Relaxed structures from a DFT study of Cr on Ga's site in InGaZnO4 (P2/m)

They can include metastable forms and reference structures, such as a clean host or a free molecule. Learned potentials proposed many of the starting structures, and made any amorphous part.

A periodic cell (CrGa23In24O96Zn24, net moment 3 μB), relaxed in HSE06:
168
Lattice="-6.6269 -7.6318 8.5523 -6.6422 7.5823 -8.6074 -3.3892 -9.5682 -8.6349" pbc="T T T"
O -9.904 -2.026 -14.946
O -13.349 -5.806 -12.816
O -6.698 -5.783 -12.787
O -8.341 -2.94 -12.787
O -10.037 -0.085 -12.837
O -10.001 -5.776 -12.684
O -11.653 -2.929 -12.696
O -8.32 2.814 -12.675
In -11.677 -4.841 -11.688
In -8.356 -4.831 -11.67
In -10.009 -1.976 -11.699
In -6.689 -1.961 -11.669
In -8.352 0.889 -11.702
O -11.708 -6.758 -10.691
O -6.714 -3.876 -10.669
O -8.375 -1.018 -10.691
O -8.36 -6.732 -10.557
O -10.014 -3.875 -10.565
Zn -11.685 -6.744 -8.705
Zn -5.059 -6.685 -8.674
Zn -6.699 -3.842 -8.685
Zn -8.346 -0.998 -8.703
Ga -13.347 -9.626 -8.649
Ga -6.712 -9.586 -8.614
Ga -8.376 -6.73 -8.614
Ga -10.025 -3.877 -8.623
Ga -5.035 -0.994 -8.602
Ga -6.683 1.849 -8.607
Ga -8.326 4.696 -8.595
O -13.405 -7.742 -8.434
O -6.762 -7.702 -8.408
O -8.412 -4.847 -8.42
O -10.058 -1.994 -8.423
O -6.713 3.728 -8.396
O -9.974 -7.659 -8.32
O -11.623 -4.804 -8.323
O -4.988 -4.748 -8.319
O -6.639 -1.903 -8.305
O -8.283 0.934 -8.298
O -13.365 -9.645 -6.49
O -6.722 -9.592 -6.457
O -15.053 -6.784 -6.491
O -8.402 -6.736 -6.464
O -10.048 -3.888 -6.464
O -11.691 -1.038 -6.461
O -9.944 -9.551 -6.363
O -11.614 -6.701 -6.371
O -13.26 -3.845 -6.367
O -3.413 -3.845 -6.436
O -5.054 -1.005 -6.436
O -6.699 1.836 -6.433
O -8.346 4.678 -6.431
O -5.005 -6.582 -6.339
O -6.633 -3.786 -6.344
O -8.271 -0.955 -6.332
O -9.914 1.888 -6.331
O -4.906 4.734 -6.306
Ga -14.941 -10.595 -6.174
Ga -8.326 -10.518 -6.162
Ga -9.997 -7.668 -6.165
Cr -3.41 -7.678 -6.195
Ga -11.646 -4.817 -6.167
Zn -11.654 -10.551 -6.095
Zn -5.019 -10.538 -6.073
Zn -13.337 -7.703 -6.109
Zn -6.69 -7.642 -6.078
Zn -8.339 -4.799 -6.072
Ga -5.022 -4.736 -6.121
Zn -9.985 -1.952 -6.07
Ga -6.659 -1.912 -6.13
Ga -8.301 0.923 -6.13
Zn -3.345 -1.914 -6.038
Zn -4.992 0.927 -6.037
Zn -6.636 3.768 -6.037
O -8.343 -10.529 -4.221
O -10.002 -7.672 -4.224
O -11.649 -4.823 -4.226
O -5.017 -4.767 -4.181
O -13.293 -1.966 -4.215
O -6.657 -1.93 -4.187
O -8.305 0.919 -4.186
O -9.991 -13.384 -4.104
O -11.638 -10.532 -4.109
O -13.296 -7.678 -4.125
O -6.661 -7.646 -4.094
O -8.302 -4.789 -4.087
O -9.952 -1.938 -4.083
O -3.316 -1.907 -4.051
O -11.6 0.912 -4.076
O -4.961 0.944 -4.049
In -11.664 -12.445 -3.103
In -8.351 -12.434 -3.095
In -9.997 -9.576 -3.109
In -6.682 -9.566 -3.094
In -11.654 -6.725 -3.111
In -8.332 -6.709 -3.095
In -5.018 -6.697 -3.095
In -13.3 -3.876 -3.11
In -9.979 -3.859 -3.095
In -6.663 -3.837 -3.064
In -3.346 -3.828 -3.058
In -11.624 -1.007 -3.079
In -8.307 -0.988 -3.074
In -4.989 -0.974 -3.054
In -9.959 1.861 -3.065
In -6.64 1.876 -3.054
In -1.671 -0.967 -3.04
In -3.317 1.888 -3.037
O -11.688 -14.366 -2.105
O -6.711 -11.485 -2.089
O -8.356 -8.627 -2.1
O -10.008 -5.778 -2.101
O -3.373 -5.759 -2.082
O -11.654 -2.932 -2.099
O -5.017 -2.888 -2.057
O -6.663 -0.04 -2.059
O -8.37 -14.347 -1.961
O -9.992 -11.476 -1.988
O -11.652 -8.626 -1.994
O -5.018 -8.604 -1.968
O -13.308 -5.781 -1.998
O -6.664 -5.75 -1.963
O -8.313 -2.895 -1.959
O -9.951 -0.04 -1.957
O -1.676 -2.875 -1.931
O -3.318 -0.013 -1.921
Zn -6.689 -11.47 -0.103
Zn -8.327 -8.611 -0.114
Zn -9.973 -5.766 -0.115
Zn -3.345 -5.739 -0.094
Zn -11.614 -2.928 -0.113
Zn -4.985 -2.879 -0.072
Zn -13.255 -0.087 -0.095
Zn -6.631 -0.028 -0.074
Ga -8.377 -14.35 -0.023
Ga -10.014 -11.473 -0.045
Ga -5.028 -8.609 -0.025
Ga -6.669 -5.756 -0.021
Ga -8.314 -2.906 -0.015
O -8.41 -12.464 0.171
O -10.048 -9.592 0.153
O -11.695 -6.746 0.152
O -5.059 -6.729 0.183
O -6.702 -3.876 0.185
O -8.344 -1.025 0.188
O -1.717 -1.004 0.223
O -9.991 -15.285 0.317
O -6.625 -9.532 0.281
O -8.266 -6.677 0.283
O -9.906 -3.835 0.282
O -3.283 -3.807 0.308
O -11.543 -0.995 0.262
O -4.921 -0.941 0.324
O -6.687 -5.767 2.15
O -8.331 -2.92 2.149
O -8.251 -8.57 2.245
O -9.895 -5.728 2.249
O -4.908 -2.837 2.272
Ga -6.644 -9.546 2.448
Ga -8.283 -6.692 2.45
Zn -8.345 -12.422 2.499
Zn -4.985 -6.688 2.543
Ga -9.921 -3.853 2.455
Zn -6.624 -3.831 2.544
Ga -3.304 -3.817 2.48
O -8.294 -6.695 4.396
In -6.632 -5.735 5.523
O -6.655 -7.651 6.528

A periodic cell (CrGa23In24O96Zn24, charge +2, net moment 1 μB), relaxed in HSE06:
168
Lattice="-6.6269 -7.6318 8.5523 -6.6422 7.5823 -8.6074 -3.3892 -9.5682 -8.6349" pbc="T T T"
O -9.965 -1.794 -14.852
O -13.332 -5.801 -12.845
O -6.71 -5.78 -12.798
O -8.378 -2.918 -12.804
O -10.006 -5.793 -12.671
O -11.646 -2.931 -12.685
O -8.309 2.795 -12.672
In -11.684 -4.86 -11.679
In -8.356 -4.846 -11.672
In -6.69 -1.963 -11.661
In -10.018 -2.017 -11.625
In -8.302 0.915 -11.603
O -11.732 -6.782 -10.682
O -6.712 -3.887 -10.669
O -8.381 -1.016 -10.694
O -10.01 -3.908 -10.555
O -8.342 -6.748 -10.547
Zn -5.017 -6.741 -8.751
Zn -11.676 -6.738 -8.704
Zn -6.685 -3.875 -8.679
Zn -8.334 -1.014 -8.679
Ga -13.378 -9.601 -8.629
Ga -6.708 -9.588 -8.619
Ga -8.356 -6.736 -8.61
Ga -10.014 -3.887 -8.605
Ga -11.666 -1.033 -8.618
Ga -5.036 -1.006 -8.596
Ga -6.671 1.854 -8.581
Ga -8.312 4.712 -8.592
O -10.052 -2.004 -8.455
O -6.716 -7.697 -8.362
O -8.4 -4.857 -8.409
O -6.71 3.737 -8.394
O -13.468 -7.69 -8.325
O -9.964 -7.652 -8.31
O -11.619 -4.807 -8.313
O -6.63 -1.939 -8.308
O -8.274 0.927 -8.324
O -4.978 -4.841 -8.221
O -13.359 -9.634 -6.469
O -6.745 -9.612 -6.452
O -8.377 -6.743 -6.454
O -10.034 -3.879 -6.466
O -11.676 -1.044 -6.485
O -9.952 -9.553 -6.375
O -11.588 -6.688 -6.362
O -13.241 -3.834 -6.37
O -3.4 -3.845 -6.431
O -8.263 -0.965 -6.354
O -5.058 -1.013 -6.444
O -6.701 1.837 -6.443
O -8.333 4.696 -6.437
O -4.831 -6.754 -6.252
O -6.612 -3.815 -6.334
O -9.898 1.887 -6.347
O -4.931 4.767 -6.296
Ga -14.94 -10.567 -6.174
Ga -8.349 -10.532 -6.174
Ga -9.974 -7.671 -6.16
O -15.198 -6.868 -6.19
Ga -11.625 -4.803 -6.155
Zn -11.645 -10.56 -6.086
Zn -13.216 -7.738 -6.081
Zn -6.716 -7.699 -6.056
Zn -8.334 -4.802 -6.064
Ga -4.997 -4.75 -6.128
Zn -9.972 -1.949 -6.055
Ga -6.654 -1.93 -6.127
Ga -8.293 0.911 -6.138
Zn -5.079 -10.544 -6.047
Cr -3.33 -7.633 -6.043
Zn -3.351 -1.897 -6.04
Zn -4.996 0.922 -6.038
Zn -6.641 3.763 -6.023
O -10.005 -13.369 -4.151
O -8.357 -10.517 -4.224
O -10.002 -7.678 -4.221
O -3.43 -7.692 -4.248
O -11.647 -4.808 -4.217
O -5.011 -4.822 -4.211
O -13.294 -1.962 -4.226
O -6.662 -1.938 -4.187
O -8.295 0.899 -4.192
O -11.638 -10.525 -4.1
O -13.311 -7.66 -4.121
O -6.651 -7.643 -4.09
O -8.31 -4.788 -4.083
O -9.947 -1.926 -4.071
O -3.32 -1.921 -4.056
O -11.591 0.901 -4.123
O -4.969 0.93 -4.05
In -8.354 -12.422 -3.176
In -11.67 -12.451 -3.131
In -10.003 -9.581 -3.079
In -6.689 -9.572 -3.083
In -11.639 -6.718 -3.102
In -8.343 -6.708 -3.093
In -13.286 -3.856 -3.093
In -9.979 -3.847 -3.074
In -6.672 -3.837 -3.081
In -3.343 -3.833 -3.061
In -11.626 -0.996 -3.1
In -4.993 -0.983 -3.052
In -1.677 -0.967 -3.061
In -9.943 1.851 -3.143
In -3.324 1.878 -3.063
In -5.052 -6.69 -3.029
In -8.311 -0.989 -3.047
In -6.637 1.864 -3.036
O -11.669 -14.382 -2.145
O -8.366 -14.346 -2.075
O -6.732 -11.505 -2.09
O -8.356 -8.628 -2.097
O -10.007 -5.768 -2.093
O -3.371 -5.771 -2.088
O -11.654 -2.893 -2.079
O -5.018 -2.913 -2.073
O -9.991 -11.526 -1.96
O -11.661 -8.625 -1.994
O -5.015 -8.604 -1.97
O -13.284 -5.761 -1.985
O -6.68 -5.738 -1.956
O -6.665 -0.049 -2.049
O -8.314 -2.889 -1.949
O -1.675 -2.864 -1.931
O -9.99 -0.007 -1.924
O -3.308 -0.014 -1.918
Ga -8.371 -14.348 -0.234
Zn -6.68 -11.48 -0.108
Zn -8.335 -8.619 -0.109
Zn -9.987 -5.754 -0.107
Zn -3.338 -5.735 -0.079
Zn -11.634 -2.893 -0.094
Zn -4.988 -2.88 -0.088
Zn -6.64 -0.026 -0.065
Ga -10.012 -11.512 -0.029
Ga -6.679 -5.75 -0.012
Ga -8.33 -2.892 -0.01
O -10.054 -9.629 0.144
O -11.694 -6.758 0.153
O -5.061 -6.726 0.167
O -6.711 -3.865 0.196
O -8.378 -1.003 0.19
O -8.401 -12.546 0.272
O -6.626 -9.542 0.272
O -8.277 -6.678 0.284
O -9.932 -3.813 0.289
O -3.274 -3.793 0.307
O -1.685 -0.972 0.261
O -4.919 -0.941 0.313
O -9.909 -15.239 0.356
O -11.614 -0.933 0.369
O -6.691 -5.773 2.141
O -8.349 -2.91 2.14
O -8.255 -8.577 2.227
O -9.912 -5.718 2.237
O -4.907 -2.84 2.271
Ga -6.637 -9.529 2.437
Ga -8.3 -6.691 2.41
Ga -9.941 -3.842 2.441
Ga -3.295 -3.813 2.449
Zn -8.318 -12.299 2.527
Zn -4.977 -6.686 2.496
Zn -6.634 -3.828 2.492
O -8.315 -6.707 4.36
In -6.647 -5.74 5.401
O -6.659 -7.617 6.491
Zn -6.636 -7.605 8.437

A periodic cell (CrGa23In24O96Zn24, charge +1, net moment 2 μB), relaxed in HSE06:
168
Lattice="-6.6269 -7.6318 8.5523 -6.6422 7.5823 -8.6074 -3.3892 -9.5682 -8.6349" pbc="T T T"
O -9.951 -1.864 -14.888
O -13.338 -5.802 -12.833
O -6.708 -5.78 -12.796
O -8.361 -2.926 -12.799
O -10.022 -0.08 -12.83
O -10.003 -5.784 -12.677
O -11.648 -2.927 -12.691
O -8.309 2.818 -12.664
In -11.678 -4.848 -11.683
In -8.357 -4.835 -11.672
In -10.01 -1.985 -11.667
In -6.687 -1.962 -11.659
In -8.33 0.898 -11.674
O -11.72 -6.771 -10.688
O -6.711 -3.885 -10.667
O -8.371 -1.019 -10.686
O -8.35 -6.741 -10.553
O -10.01 -3.886 -10.562
Zn -11.679 -6.74 -8.705
Zn -5.032 -6.727 -8.725
Zn -6.686 -3.869 -8.679
Zn -8.335 -1.01 -8.689
Ga -13.368 -9.609 -8.636
Ga -6.714 -9.588 -8.618
Ga -8.366 -6.735 -8.613
Ga -10.017 -3.882 -8.616
Ga -5.033 -1.006 -8.592
Ga -6.678 1.849 -8.595
Ga -8.318 4.708 -8.589
O -13.437 -7.71 -8.379
O -6.736 -7.7 -8.383
O -8.405 -4.855 -8.414
O -10.053 -2.001 -8.433
O -6.713 3.732 -8.393
O -9.969 -7.655 -8.314
O -11.617 -4.805 -8.32
O -4.979 -4.814 -8.255
O -6.631 -1.933 -8.299
O -8.277 0.926 -8.3
O -13.367 -9.628 -6.48
O -6.741 -9.605 -6.455
O -8.386 -6.744 -6.457
O -10.039 -3.888 -6.462
O -11.684 -1.047 -6.471
O -9.952 -9.551 -6.369
O -11.604 -6.694 -6.364
O -3.399 -3.859 -6.433
O -13.251 -3.848 -6.367
O -5.053 -1.016 -6.438
O -6.698 1.838 -6.434
O -8.338 4.696 -6.433
O -15.121 -6.826 -6.321
O -4.888 -6.707 -6.287
O -6.612 -3.82 -6.335
O -8.261 -0.967 -6.341
O -9.903 1.888 -6.336
O -4.927 4.768 -6.301
Ga -14.952 -10.559 -6.176
Ga -8.344 -10.527 -6.166
Ga -9.988 -7.669 -6.158
Ga -11.634 -4.811 -6.155
Zn -11.658 -10.55 -6.089
Zn -5.056 -10.531 -6.06
Zn -13.291 -7.707 -6.089
Zn -6.701 -7.68 -6.065
Cr -3.353 -7.646 -6.121
Zn -8.335 -4.805 -6.065
Ga -4.997 -4.768 -6.126
Zn -9.976 -1.953 -6.063
Ga -6.652 -1.934 -6.128
Ga -8.294 0.913 -6.138
Zn -3.346 -1.918 -6.038
Zn -4.995 0.921 -6.039
Zn -6.64 3.766 -6.029
O -8.352 -10.523 -4.22
O -9.999 -7.675 -4.218
O -11.645 -4.814 -4.215
O -5.011 -4.802 -4.198
O -13.293 -1.965 -4.219
O -6.659 -1.941 -4.187
O -8.3 0.904 -4.189
O -9.999 -13.374 -4.133
O -11.637 -10.528 -4.103
O -13.288 -7.674 -4.114
O -6.652 -7.646 -4.091
O -8.305 -4.791 -4.082
O -9.948 -1.934 -4.076
O -3.32 -1.917 -4.053
O -11.594 0.905 -4.106
O -4.967 0.933 -4.05
In -11.668 -12.449 -3.123
In -8.352 -12.427 -3.141
In -10 -9.58 -3.088
In -6.683 -9.569 -3.085
In -11.645 -6.722 -3.097
In -8.334 -6.71 -3.09
In -5.023 -6.699 -3.063
In -13.292 -3.866 -3.091
In -9.979 -3.854 -3.08
In -6.665 -3.843 -3.074
In -3.342 -3.833 -3.055
In -11.625 -1.002 -3.095
In -8.31 -0.991 -3.059
In -4.993 -0.982 -3.054
In -1.675 -0.968 -3.054
In -9.949 1.855 -3.112
In -3.323 1.882 -3.054
In -6.639 1.869 -3.046
O -11.677 -14.377 -2.132
O -6.722 -11.496 -2.09
O -8.354 -8.629 -2.094
O -10.005 -5.773 -2.091
O -3.368 -5.762 -2.078
O -11.653 -2.907 -2.083
O -5.017 -2.904 -2.064
O -6.666 -0.047 -2.054
O -8.369 -14.348 -2.028
O -9.993 -11.508 -1.97
O -11.651 -8.631 -1.985
O -5.015 -8.606 -1.965
O -13.299 -5.774 -1.989
O -6.666 -5.748 -1.959
O -8.312 -2.894 -1.951
O -1.675 -2.861 -1.924
O -9.976 -0.023 -1.938
O -3.313 -0.014 -1.92
Ga -8.37 -14.349 -0.15
Zn -6.681 -11.478 -0.105
Zn -8.331 -8.619 -0.107
Zn -9.982 -5.758 -0.105
Zn -3.338 -5.738 -0.085
Zn -11.63 -2.901 -0.098
Zn -4.988 -2.881 -0.079
Zn -6.639 -0.027 -0.069
Ga -10.011 -11.502 -0.032
Ga -5.024 -8.615 -0.014
Ga -6.673 -5.755 -0.017
Ga -8.325 -2.897 -0.01
O -8.4 -12.512 0.222
O -10.048 -9.621 0.154
O -11.696 -6.756 0.157
O -5.059 -6.729 0.183
O -6.71 -3.871 0.194
O -8.368 -1.011 0.19
O -1.7 -0.981 0.248
O -9.936 -15.254 0.343
O -6.624 -9.541 0.279
O -8.272 -6.679 0.286
O -9.925 -3.819 0.29
O -3.277 -3.798 0.313
O -11.593 -0.951 0.331
O -4.924 -0.942 0.315
O -6.691 -5.771 2.147
O -8.344 -2.91 2.144
O -8.254 -8.576 2.236
O -9.907 -5.719 2.241
O -4.909 -2.838 2.272
Ga -6.642 -9.544 2.444
Ga -8.294 -6.692 2.425
Ga -9.939 -3.84 2.445
Zn -8.326 -12.385 2.519
Zn -4.979 -6.689 2.511
Zn -6.633 -3.829 2.511
Ga -3.298 -3.813 2.462
O -8.308 -6.702 4.374
In -6.64 -5.738 5.445
O -6.658 -7.629 6.503
Zn -6.633 -7.625 8.462

A periodic cell (CrGa23In24O96Zn24, charge +1, net moment 2 μB), relaxed in HSE06:
168
Lattice="-6.6269 -7.6318 8.5523 -6.6422 7.5823 -8.6074 -3.3892 -9.5682 -8.6349" pbc="T T T"
O -9.952 -1.863 -14.891
O -13.339 -5.8 -12.836
O -6.709 -5.779 -12.799
O -8.362 -2.924 -12.802
O -10.023 -0.078 -12.833
O -10.004 -5.783 -12.68
O -11.649 -2.926 -12.694
O -8.31 2.819 -12.667
In -11.679 -4.847 -11.686
In -8.358 -4.834 -11.675
In -10.011 -1.984 -11.67
In -6.688 -1.961 -11.662
In -8.331 0.899 -11.677
O -11.721 -6.77 -10.691
O -6.711 -3.884 -10.67
O -8.372 -1.018 -10.689
O -8.351 -6.74 -10.556
O -10.011 -3.885 -10.566
Zn -11.68 -6.738 -8.708
Zn -5.033 -6.726 -8.728
Zn -6.687 -3.867 -8.682
Zn -8.336 -1.009 -8.693
Ga -13.369 -9.608 -8.64
Ga -6.715 -9.587 -8.621
Ga -8.367 -6.733 -8.616
Ga -10.018 -3.881 -8.619
Ga -5.034 -1.005 -8.595
Ga -6.679 1.85 -8.598
Ga -8.319 4.709 -8.593
O -13.438 -7.709 -8.382
O -6.737 -7.699 -8.386
O -8.405 -4.853 -8.417
O -10.053 -2 -8.436
O -6.714 3.733 -8.396
O -9.97 -7.654 -8.317
O -11.618 -4.804 -8.323
O -4.98 -4.813 -8.258
O -6.631 -1.931 -8.303
O -8.278 0.927 -8.303
O -13.368 -9.627 -6.483
O -6.742 -9.604 -6.459
O -8.387 -6.743 -6.461
O -10.039 -3.887 -6.465
O -11.685 -1.046 -6.474
O -9.953 -9.55 -6.372
O -11.605 -6.693 -6.368
O -3.4 -3.858 -6.436
O -13.252 -3.847 -6.371
O -5.054 -1.015 -6.441
O -6.699 1.839 -6.437
O -8.339 4.697 -6.437
O -15.122 -6.825 -6.324
O -4.889 -6.706 -6.29
O -6.613 -3.818 -6.339
O -8.262 -0.966 -6.344
O -9.904 1.889 -6.339
O -4.928 4.769 -6.305
Ga -14.953 -10.558 -6.179
Ga -8.345 -10.526 -6.169
Ga -9.989 -7.668 -6.161
Ga -11.635 -4.81 -6.158
Zn -11.659 -10.548 -6.092
Zn -5.057 -10.53 -6.063
Zn -13.292 -7.706 -6.092
Zn -6.702 -7.679 -6.068
Cr -3.354 -7.645 -6.125
Zn -8.336 -4.804 -6.068
Ga -4.998 -4.766 -6.129
Zn -9.977 -1.952 -6.066
Ga -6.653 -1.933 -6.132
Ga -8.295 0.914 -6.141
Zn -3.347 -1.916 -6.041
Zn -4.996 0.922 -6.042
Zn -6.641 3.767 -6.032
O -8.353 -10.521 -4.224
O -10 -7.674 -4.221
O -11.646 -4.813 -4.218
O -5.012 -4.801 -4.202
O -13.294 -1.964 -4.223
O -6.66 -1.94 -4.19
O -8.301 0.906 -4.193
O -10 -13.373 -4.136
O -11.638 -10.527 -4.106
O -13.289 -7.673 -4.117
O -6.653 -7.644 -4.094
O -8.306 -4.79 -4.085
O -9.949 -1.933 -4.079
O -3.321 -1.916 -4.056
O -11.595 0.906 -4.109
O -4.968 0.934 -4.053
In -11.669 -12.448 -3.126
In -8.353 -12.426 -3.144
In -10.001 -9.579 -3.091
In -6.684 -9.568 -3.088
In -11.646 -6.721 -3.1
In -8.335 -6.709 -3.093
In -5.024 -6.697 -3.067
In -13.293 -3.865 -3.094
In -9.98 -3.853 -3.084
In -6.666 -3.842 -3.077
In -3.343 -3.831 -3.058
In -11.626 -1.001 -3.099
In -8.311 -0.99 -3.062
In -4.994 -0.981 -3.057
In -1.676 -0.967 -3.058
In -9.95 1.856 -3.115
In -3.324 1.883 -3.058
In -6.64 1.87 -3.049
O -11.678 -14.376 -2.135
O -6.723 -11.495 -2.093
O -8.355 -8.628 -2.097
O -10.005 -5.772 -2.094
O -3.369 -5.76 -2.081
O -11.654 -2.906 -2.086
O -5.018 -2.903 -2.067
O -6.667 -0.046 -2.058
O -8.37 -14.347 -2.031
O -9.994 -11.507 -1.973
O -11.652 -8.629 -1.988
O -5.016 -8.604 -1.968
O -13.3 -5.773 -1.992
O -6.667 -5.747 -1.962
O -8.313 -2.892 -1.955
O -1.676 -2.86 -1.927
O -9.977 -0.022 -1.941
O -3.314 -0.013 -1.923
Ga -8.371 -14.348 -0.154
Zn -6.682 -11.476 -0.108
Zn -8.332 -8.618 -0.11
Zn -9.983 -5.757 -0.108
Zn -3.338 -5.737 -0.089
Zn -11.631 -2.9 -0.101
Zn -4.989 -2.88 -0.082
Zn -6.64 -0.026 -0.072
Ga -10.011 -11.501 -0.035
Ga -5.025 -8.614 -0.017
Ga -6.674 -5.754 -0.02
Ga -8.326 -2.896 -0.014
O -8.401 -12.51 0.219
O -10.049 -9.619 0.151
O -11.696 -6.755 0.154
O -5.06 -6.728 0.179
O -6.711 -3.87 0.191
O -8.369 -1.01 0.186
O -1.701 -0.98 0.245
O -9.937 -15.253 0.34
O -6.625 -9.539 0.276
O -8.273 -6.678 0.283
O -9.926 -3.818 0.286
O -3.278 -3.797 0.31
O -11.594 -0.95 0.328
O -4.925 -0.941 0.312
O -6.692 -5.769 2.144
O -8.345 -2.908 2.141
O -8.255 -8.575 2.233
O -9.908 -5.717 2.238
O -4.91 -2.837 2.268
Ga -6.643 -9.543 2.44
Ga -8.295 -6.691 2.422
Ga -9.94 -3.838 2.442
Zn -8.327 -12.384 2.516
Zn -4.98 -6.688 2.508
Zn -6.634 -3.828 2.508
Ga -3.299 -3.812 2.459
O -8.309 -6.701 4.37
In -6.641 -5.737 5.442
O -6.659 -7.628 6.5
Zn -6.634 -7.624 8.459
